Relaxed structures: amorphous Ge31Sb13Se56

A learned potential made each cell by melting and quenching, and DFT then relaxed it at 0 K.

A cell of the glass, with its volume free (Ge30Sb12Se54), relaxed in r2SCAN+rVV10:
96
Lattice="14.0014 0 0 0 14.0014 0 0 0 14.0014" pbc="T T T"
Se 6.373 1.228 0.007
Se 5.124 11.585 0.071
Sb 10.025 5.614 0.25
Ge 1.027 2.349 0.442
Sb 9.309 13.648 0.368
Ge 12.186 7.237 0.6
Sb 4.495 2.845 0.674
Se 11.501 12.431 1.046
Ge 6.57 6.876 1.129
Ge 12.062 2.02 1.172
Se 9.7 2.01 1.35
Ge 5.273 13.566 1.326
Ge 2.61 10.114 1.522
Sb 8.501 10.066 1.705
Se 3.473 0.911 2.119
Ge 1.451 5.903 2.236
Ge 12.696 0 2.421
Se 12.429 4.062 2.373
Se 6.347 8.902 2.445
Se 8.797 5.595 2.52
Se 3.484 7.099 2.694
Se 13.526 7.336 2.743
Se 10.484 8.942 3.021
Se 2.781 11.919 3.202
Ge 0.909 9.441 3.294
Se 5.788 4.292 3.429
Se 8.483 12.075 3.424
Ge 6.404 13.261 3.495
Ge 0.582 12.772 3.594
Se 7.63 1.282 3.907
Se 1.817 4.148 3.857
Sb 10.305 3.967 3.968
Se 13.244 10.945 4.242
Ge 3.85 5.33 4.296
Se 11.304 0.385 4.378
Ge 9.989 7.896 5.126
Se 1.136 0.46 5.2
Ge 6.251 2.707 5.185
Ge 2.421 8.639 5.217
Se 11.376 5.935 5.365
Sb 4.838 13.038 5.734
Se 5.27 10.109 5.787
Se 7.821 7.551 5.887
Se 4.307 1.774 6.048
Se 0.665 6.981 5.99
Ge 12.945 0.503 6.071
Ge 7.79 10.056 6.326
Se 4.394 5.972 6.488
Se 11.178 9.317 6.677
Se 7.774 3.633 6.763
Se 7.224 13.338 6.88
Se 12.707 2.703 7.048
Se 1.777 10.468 6.997
Ge 2.14 5.591 7.438
Se 12.528 12.759 7.589
Ge 3.984 10.153 7.833
Ge 0.239 8.529 7.985
Sb 1.827 2.707 8.18
Sb 10.293 5.461 8.22
Se 9.697 0.872 8.456
Ge 7.237 1.87 8.496
Sb 10.504 8.217 8.942
Se 7.48 9.961 8.858
Ge 6.603 12.118 8.864
Se 4.24 12.236 8.977
Se 12.479 6.496 9.219
Se 2.046 7.203 9.426
Se 1.584 0.321 9.491
Sb 11.848 2.294 9.489
Se 4.08 3.357 9.452
Ge 13.264 13.988 9.498
Ge 4.099 8.482 9.723
Se 5.863 6.888 9.926
Se 0.517 3.855 10.197
Se 0.12 10.554 10.482
Ge 9.348 13.609 10.491
Ge 7.896 3.581 10.66
Se 10.452 11.548 10.7
Se 9.445 5.311 10.776
Se 7.04 13.337 10.836
Ge 2.663 3.703 11.274
Sb 12.753 12.463 11.622
Se 3.855 9.39 11.915
Se 9.921 1.135 12.162
Ge 3.413 11.893 12.217
Ge 5.976 6.645 12.394
Se 6.551 4.233 12.535
Se 3.039 5.601 12.648
Se 2.786 1.791 12.739
Sb 0.577 9.235 12.681
Se 13.4 6.037 12.875
Se 13.017 2.134 13.017
Se 8.433 7.575 13.5
Se 12.07 9.344 13.513
Se 1.302 11.485 13.881
Ge 1.148 4.876 13.996

A cell of the glass, with its volume free (Ge31Sb14Se56), relaxed in r2SCAN+rVV10:
101
Lattice="14.2248 0 0 0 14.2248 0 0 0 14.2248" pbc="T T T"
Se 12.536 7.433 0.012
Sb 10.377 9.948 0.117
Se 4.257 14.08 0.064
Se 5.817 10.374 0.333
Sb 1.69 13.366 0.421
Ge 7.137 3.143 0.599
Se 2.738 6.689 0.678
Ge 10.386 1.538 0.897
Ge 10.362 4.106 1.041
Ge 11.941 13.756 1.464
Sb 1.861 4.426 1.567
Se 12.545 10.742 1.628
Se 6.419 6.813 1.812
Se 13.571 1.533 1.896
Sb 7.57 11.55 1.922
Ge 5.039 13.069 2.168
Se 9.149 9.202 2.447
Se 3.19 11.404 2.462
Ge 4.136 6.889 2.679
Se 7.091 3.058 2.947
Se 10.005 5.627 2.908
Se 14.084 5.338 2.998
Ge 0.14 7.947 2.99
Ge 7.584 5.372 3.296
Ge 11.267 9.915 3.422
Se 8.714 0.021 3.619
Se 3.801 0.531 3.606
Se 3.597 4.763 3.795
Ge 10.992 13.525 3.858
Se 0.161 12.907 4.066
Ge 2.51 12.844 4.205
Ge 3.782 8.854 4.255
Ge 11.253 3.491 4.4
Se 12.249 8.003 4.36
Se 6.18 11.194 4.653
Ge 1.502 5.344 5.14
Se 1.644 7.917 5.145
Se 10.927 11.489 5.163
Se 8.723 7.91 5.539
Se 11.716 0.813 5.634
Se 1.374 2.005 5.593
Sb 5.756 1.168 5.732
Sb 7.621 13.108 5.751
Sb 7.377 5.711 5.944
Se 9.228 3.578 5.97
Se 5.064 7.502 5.967
Se 12.69 4.331 6.254
Sb 14.119 14.146 6.345
Se 2.741 12.247 6.494
Sb 6.802 9.337 6.677
Ge 4.233 13.91 7.324
Se 3.568 4.5 7.379
Sb 13.157 7.222 7.475
Ge 2.032 2.678 7.778
Ge 10.827 4.064 7.777
Se 7.228 1.781 8.014
Sb 10.367 6.755 8.307
Se 13.453 9.774 8.251
Ge 10.165 14.206 8.305
Se 3.702 9.625 8.366
Se 5.824 12.451 8.415
Se 9.623 9.935 8.692
Se 2.978 0.84 9.021
Se 6.967 7.553 9.03
Se 10.924 2.2 9.252
Se 0.295 3.247 9.26
Ge 2.977 5.834 9.322
Se 12.25 13.106 9.269
Ge 11.694 10.83 9.43
Ge 4.603 7.752 9.495
Ge 6.88 -0.001 9.562
Ge 5.346 3.028 9.641
Sb 0.295 5.843 9.781
Ge 7.81 9.557 10.532
Se 8.899 13.636 10.601
Se 7.152 4.475 10.65
Ge 3.393 10.352 10.685
Ge 10.761 7.058 10.907
Sb 0.88 10.971 11.218
Se 3.336 4.423 11.258
Se 4.17 12.436 11.342
Se 5.856 1.153 11.373
Se 11.223 4.834 11.541
Se 0.718 8.351 11.518
Ge 8.379 1.899 11.673
Se 4.474 8.498 11.769
Se 11.981 10.632 11.899
Ge 12.613 8.307 11.966
Se 8.908 7.962 12.125
Sb 5.493 5.407 12.423
Se 0.974 0.6 12.554
Se 11.446 1.665 12.892
Ge 5.932 12.447 13.105
Se 0.06 4.196 13.436
Ge 12.081 5.156 13.74
Se 1.508 10.952 13.735
Ge 13.638 1.871 13.797
Se 8.544 4.746 13.827
Se 4.976 3.327 13.945
Se 9.274 12.254 14.127
Se 8.098 1.024 14.214

A cell of the glass, with its volume free (Ge30Sb12Se54), relaxed in r2SCAN+rVV10:
96
Lattice="14.1346 0 0 0 14.1346 0 0 0 14.1346" pbc="T T T"
Sb 10.757 2.984 0.135
Se 0.992 1.639 0.561
Ge 11.547 11.564 0.708
Ge 6.891 2.733 0.825
Se 8.178 10.273 0.818
Se 13.854 4.989 0.895
Se 13.845 12.124 0.886
Se 6.304 5.297 1.321
Se 2.594 9.191 1.615
Se 10.34 13.353 1.738
Ge 3.906 11.143 1.91
Ge 0.203 3.079 2.285
Se 11.511 9.792 2.269
Ge 7.405 12.037 2.347
Se 8.745 2.42 2.543
Ge 8.608 5.186 2.684
Se 2.427 12.858 2.672
Se 4.524 2.09 2.943
Sb 5.792 8.017 2.923
Ge 13.472 11.034 2.998
Se 12.341 2.11 3.188
Se 8.349 8.019 3.493
Ge 1.228 9.569 3.558
Se 5.543 10.664 3.599
Ge 3.485 0.284 4.132
Sb 7.489 0.456 4.077
Ge 1.546 3.336 4.343
Se 11.064 5.797 4.297
Sb 4.047 4.214 4.441
Se 0.52 7.469 4.418
Sb 9.055 10.811 4.531
Se 13.228 12.698 4.612
Se 7.319 4.778 4.752
Ge 12.12 3.721 4.912
Se 1.617 1.123 5.302
Se 2.425 10.386 5.428
Sb 6.802 7.251 5.543
Se 11.082 9.438 5.64
Se 9.894 13.147 5.621
Se 4.929 13.263 5.635
Se 0.067 4.297 5.926
Ge 1.721 8.293 6.32
Se 7.596 1.675 6.44
Se 10.602 2.951 6.523
Se 7.466 10.318 6.467
Sb 9.853 5.459 6.607
Se 3.541 6.783 6.643
Sb 11.976 11.566 6.679
Ge 5.409 1.014 7.08
Sb 3.817 3.161 7.147
Ge 7.96 12.727 7.294
Se 12.161 6.372 7.552
Se 5.881 4.533 7.96
Se 0.457 8.755 8.247
Se 12.416 0.411 8.329
Se 4.116 10.697 8.496
Se 1.66 13.178 8.612
Sb 4.248 6.229 9.217
Se 9.529 12.048 9.153
Se 5.53 14.065 9.248
Se 6.332 7.721 9.446
Ge 2.571 8.941 9.614
Ge 11.578 6.89 9.734
Se 9.457 1.947 9.842
Ge 14.116 11.471 9.8
Ge 10.598 14.011 9.817
Sb 0.29 0.921 9.883
Se 11.101 9.152 10.076
Ge 3.545 12.439 10.189
Ge 5.293 2.159 10.557
Se 9.682 5.643 10.576
Ge 5.057 9.447 10.658
Se 1.564 10.367 11.322
Se 7.028 10.837 11.286
Se 13.235 6.444 11.379
Ge 7.704 1.76 11.492
Ge 8.678 7.776 11.717
Se 1.798 4.143 11.766
Se 13.94 13.356 11.847
Se 5.4 4.906 11.863
Se 12.395 2.743 12.05
Ge 11.528 13.497 12.047
Ge 12.364 8.953 12.25
Se 4.214 1.213 12.573
Se 10.754 11.287 12.6
Ge 11.205 5.64 12.716
Se 8.02 14.03 12.974
Se 8.478 3.586 13.073
Ge 0.172 3.394 13.282
Ge 6.775 6.446 13.257
Sb 3.73 3.595 13.458
Se 5.104 8.241 13.535
Ge 6.353 10.299 13.476
Se 10.401 7.819 13.622
Ge 10.181 0.428 13.836
Se 4.783 12.01 14.046

A cell of the glass, with its volume free (Ge32Sb14Se58), relaxed in r2SCAN+rVV10:
104
Lattice="14.4293 0 0 0 14.4293 0 0 0 14.4293" pbc="T T T"
Sb 11.856 4.571 0.075
Ge 1.314 10.193 0.065
Se 8.536 11.352 0.63
Se 7.985 6.065 0.892
Ge 2.689 0.941 1.023
Se 3.703 5.955 1.012
Se 5.07 9.583 0.978
Se 6.502 2.582 1.366
Sb 13.417 0.798 1.585
Se 10.388 2.852 1.56
Ge 7.638 9.363 1.771
Ge 8.262 4.012 2.007
Sb 3.032 11.06 2.019
Ge 7.055 12.709 2.148
Se 11.999 6.055 2.195
Se 1.109 13.876 2.276
Sb 14.38 7.212 2.423
Ge 4.24 7.769 2.376
Sb 10.65 12.277 2.503
Se 14.281 2.951 2.803
Se 13.457 9.645 2.754
Se 8.953 14.182 2.944
Se 4.316 0.173 3.026
Se 2.533 8.934 3.545
Se 3.59 3.711 3.599
Ge 5.625 2.217 3.689
Se 5.925 7.034 3.919
Se 7.176 10.755 3.925
Se 8.528 4.765 4.238
Se 10.094 8.495 4.19
Se 12.722 13.025 4.157
Ge 9.53 10.789 4.45
Ge 2.473 0.284 4.66
Ge 0.455 1.766 4.763
Ge 12.368 9.029 4.766
Ge 4.568 5.296 5.007
Se 11.278 2.01 5.331
Se 1.919 12.436 5.27
Se 13.475 7.062 5.463
Ge 13.034 0.411 5.658
Sb 8.172 2.814 5.946
Sb 11.136 5.893 6.13
Se 3.103 6.487 6.358
Se 5.633 3.681 6.531
Se 0.408 3.409 6.58
Sb 4.915 8.484 6.63
Sb 12.569 11.006 6.57
Se 5.573 11.895 6.595
Se 10.025 11.48 6.683
Se 3.667 0.77 6.777
Ge 12.334 3.567 6.865
Se 7.168 7.307 6.978
Ge 3.43 12.846 7.052
Se 13.651 14.307 7.849
Se 7.929 14.419 7.754
Se 9.185 4.259 7.861
Ge 1.11 1.581 8.424
Se 11.101 7.112 8.54
Ge 12.767 9.055 8.505
Ge 6.445 12.833 8.615
Ge 5.412 4.548 8.837
Se 0.525 8.181 8.755
Se 3.009 4.388 9.114
Se 2.802 11.977 9.12
Ge 13.014 5.582 9.334
Ge 6.521 6.79 9.293
Se 4.596 8.337 9.328
Sb 11.491 3.215 9.351
Se 7.788 10.942 9.49
Ge 8.534 1.286 9.805
Ge 3.903 1.333 9.867
Se 10.738 13.628 10.015
Se 6.148 2.594 10.053
Se 14.163 2.897 10.339
Sb 4.701 13.221 10.597
Ge 8.373 7.823 10.76
Se 12.552 10.006 10.762
Se 0.748 13.76 10.877
Ge 5.661 10.144 10.983
Ge 0.133 8.331 11.243
Ge 3.282 4.185 11.488
Ge 10.995 8.064 11.46
Sb 9.046 12.208 11.509
Se 9.025 5.583 11.614
Se 12.846 6.345 11.68
Se 7.435 14.243 11.728
Ge 13.874 1.07 11.847
Ge 11.494 0.492 11.879
Se 5.231 5.423 12.079
Se 3.311 1.955 12.199
Se 10.213 2.454 12.326
Se 2.337 10.471 12.287
Se 1.577 5.508 12.446
Se 6.851 8.647 12.51
Ge 1.512 12.652 12.833
Sb 3.532 7.118 13.106
Ge 9.808 6.147 13.778
Se 0.2 1.905 13.939
Se 10.626 8.373 13.883
Se 10.997 13.67 13.864
Se 3.428 13.385 14.05
Se 14.065 11.907 14.095
Sb 9.097 1.027 14.289
Se 0.399 8.028 14.34

A cell of the glass, with its volume free (Ge30Sb12Se54), relaxed in r2SCAN+rVV10:
96
Lattice="14.0817 0 0 0 14.0817 0 0 0 14.0817" pbc="T T T"
Se 7.799 7.725 0.196
Se 12.081 13.001 0.238
Se 10.373 3.875 0.299
Ge 2.577 8.565 0.285
Ge 1.524 0.749 0.361
Se 13.773 5.08 0.742
Sb 7.135 1.811 0.855
Se 2.555 2.847 0.931
Sb 11.405 10.012 1.213
Se 1.366 10.439 1.211
Ge 3.697 12.04 1.327
Se 9.226 0.541 1.544
Se 7.361 11.257 1.468
Ge 6.215 9.058 1.745
Se 5.524 0.019 1.874
Ge 12.134 3.788 1.864
Se 10.78 7.559 1.913
Se 2.974 7.246 2.179
Se 12.812 1.618 2.399
Ge 3.773 1.514 2.453
Se 7.646 5.047 2.621
Se 2.065 13.811 2.586
Sb 12.897 7.004 3.325
Ge 6.926 2.891 3.351
Sb 10.309 11.577 3.466
Sb 2.311 9.423 3.558
Se 4.422 10.878 3.572
Se 7.993 8.561 3.864
Se 11.624 4.762 3.994
Se 4.616 2.999 4.067
Se 1.379 3.931 4.172
Se 12.767 12.255 4.19
Ge 7.438 6.345 4.57
Ge 9.641 0.532 4.799
Ge 13.336 2.812 4.922
Ge 10.104 9.321 4.93
Se 5.192 6.36 5.25
Se 7.917 2.234 5.407
Se 12.118 8.234 5.508
Se 1.655 6.993 5.928
Ge 6.88 10.335 6.014
Se 9.041 5.642 6.132
Se 8.605 12.922 6.326
Ge 12.634 13.352 6.295
Ge 1.566 4.637 6.39
Se 0.673 0.427 6.485
Se 11.249 1.13 6.702
Sb 6.249 13.881 6.792
Se 2.023 10.561 6.855
Sb 5.249 8.301 6.953
Se 9.151 9.628 7.188
Se 13.503 4.142 7.352
Se 3.391 3.752 7.6
Ge 1.732 8.441 7.824
Ge 8.986 7.264 7.853
Se 12.561 11.571 7.942
Se 5.988 11.602 8.183
Sb 13.801 1.796 8.559
Ge 1.14 12.142 8.619
Se 11.11 6.972 8.812
Se 6.757 1.314 8.914
Ge 6.758 7.189 8.866
Se 3.423 14.062 8.898
Se 9.54 3.298 9.049
Ge 2.375 2.133 9.101
Se 6.118 4.936 9.261
Se 13.977 8.207 9.296
Se 3.512 8.225 9.442
Sb 9.399 13.826 9.541
Ge 7.803 11.518 9.981
Ge 10.626 5.052 10.119
Ge 11.69 12.478 10.106
Ge 5.26 0.323 10.529
Ge 3.868 5.378 10.593
Ge 7.789 3.622 10.841
Se 6.834 8.673 10.753
Ge 1.612 8.765 10.821
Se 1.874 11.094 10.932
Se 13.575 13.79 11.005
Se 12.675 4.504 11.189
Se 2.831 3.012 11.31
Se 11.993 10.51 11.446
Se 6.193 12.487 11.574
Se 9.011 5.671 11.731
Se 9.616 0.832 11.937
Ge 4.499 1.617 12.55
Ge 13.914 11.735 12.501
Ge 6.028 7.552 12.721
Se 1.157 7.502 12.797
Se 4.978 5.47 12.885
Se 2.937 13.732 12.9
Sb 11.698 5.821 13.269
Se 4.581 9.492 13.46
Sb 8.979 10.58 13.637
Ge 9.733 13.269 13.657
Sb 13.018 1.252 13.772

A cell of the glass, with its volume free (Ge32Sb14Se58), relaxed in r2SCAN+rVV10:
104
Lattice="14.358 0 0 0 14.358 0 0 0 14.358" pbc="T T T"
Se 6.498 1.294 0.001
Se 11.708 2.955 0.215
Se 0.634 12.948 0.164
Ge 9.512 8.189 0.507
Se 4.643 11.515 0.498
Ge 10.537 4.886 0.817
Ge 1.925 2.941 0.914
Sb 6.127 9.439 0.916
Se 11.52 9.472 0.948
Se 0.547 4.942 1.003
Ge 8.065 4.731 1.216
Ge 7.297 13.806 1.372
Ge 2.266 6.515 1.451
Sb 0.598 10.664 1.499
Se 11.479 13.572 1.557
Se 3.543 14.294 1.619
Ge 7.146 2.53 1.977
Se 4.321 5.528 2.06
Se 8.152 10.281 2.322
Ge 11.45 1.681 2.402
Se 11.42 6.299 2.56
Sb 3.276 11.486 2.731
Se 8.665 0.861 2.797
Se 7.486 6.483 2.77
Ge 5.442 13.282 2.997
Se 1.285 7.721 3.186
Sb 2.633 1.767 3.272
Se 13.952 2.068 3.253
Se 4.76 9.281 3.365
Ge 5.229 2.523 3.653
Ge 14.279 5.475 3.728
Ge 9.505 6.123 3.987
Ge 6.531 10.942 4.189
Se 9.253 3.807 4.421
Sb 3.799 6.093 4.613
Se 1.061 13.16 4.759
Se 5.548 0.494 4.898
Se 1.93 4.365 4.887
Se 11.205 10.603 5.036
Ge 13.963 0.73 5.21
Se 5.704 4.259 5.396
Se 11.68 0.246 5.582
Se 13.476 7.26 5.783
Se 8.435 13.227 5.791
Ge 7.42 9.111 5.908
Ge 9.43 7.552 6.035
Se 4.557 11.588 6.247
Ge 11.621 8.651 6.373
Se 12.233 3.793 6.615
Ge 9.889 4.012 6.705
Ge 9.932 11.741 6.737
Sb 2.63 13.527 6.843
Sb 0.074 10.502 6.886
Se 0.753 1.774 7.064
Se 5.809 7.764 7.179
Se 2.139 8.781 7.154
Se 8.451 2.289 7.502
Sb 4.418 3.464 7.781
Se 9.1 5.983 7.76
Ge 12.72 5.865 7.905
Se 8.355 10.261 7.925
Sb 6.501 12.346 7.894
Sb 11.303 0.556 8.148
Se 0.896 5.44 8.171
Se 5.294 1.014 8.35
Ge 4.277 9.137 8.391
Se 12.661 9.332 8.466
Se 1.062 12.247 8.563
Se 11.322 12.362 8.564
Sb 14.017 0.778 9.244
Se 5.968 4.823 9.305
Ge 1.232 7.713 9.429
Ge 7.695 3.178 9.587
Se 5.151 10.831 9.736
Se 3.653 7.274 9.873
Se 2.552 2.77 10.202
Ge 0.676 4.241 10.241
Se 13.051 3.037 10.302
Se 8.237 13.866 10.516
Se 9.588 4.061 10.737
Sb 6.329 1.24 10.766
Se 8.054 7.765 10.894
Se 10.554 10.603 11.523
Se 0.765 5.862 11.932
Ge 1.368 12.775 11.898
Se 2.716 10.715 11.971
Se 12.006 0.014 12.128
Ge 8.755 5.841 12.065
Ge 3.233 5.854 12.102
Se 3.534 14.023 12.139
Se 13.734 9.224 12.163
Ge 2.631 1.806 12.425
Ge 8.882 9.286 12.63
Sb 9.447 0.474 12.709
Se 7.151 10.959 12.913
Se 10.79 6.369 13.248
Ge 12.107 10.542 13.313
Se 6.96 5.276 13.528
Ge 1.301 9.636 13.499
Se 0.574 1.835 13.588
Se 3.801 3.391 13.81
Se 2.969 7.789 13.888
Ge 12.617 12.922 13.928
Sb 9.065 12.357 14.31
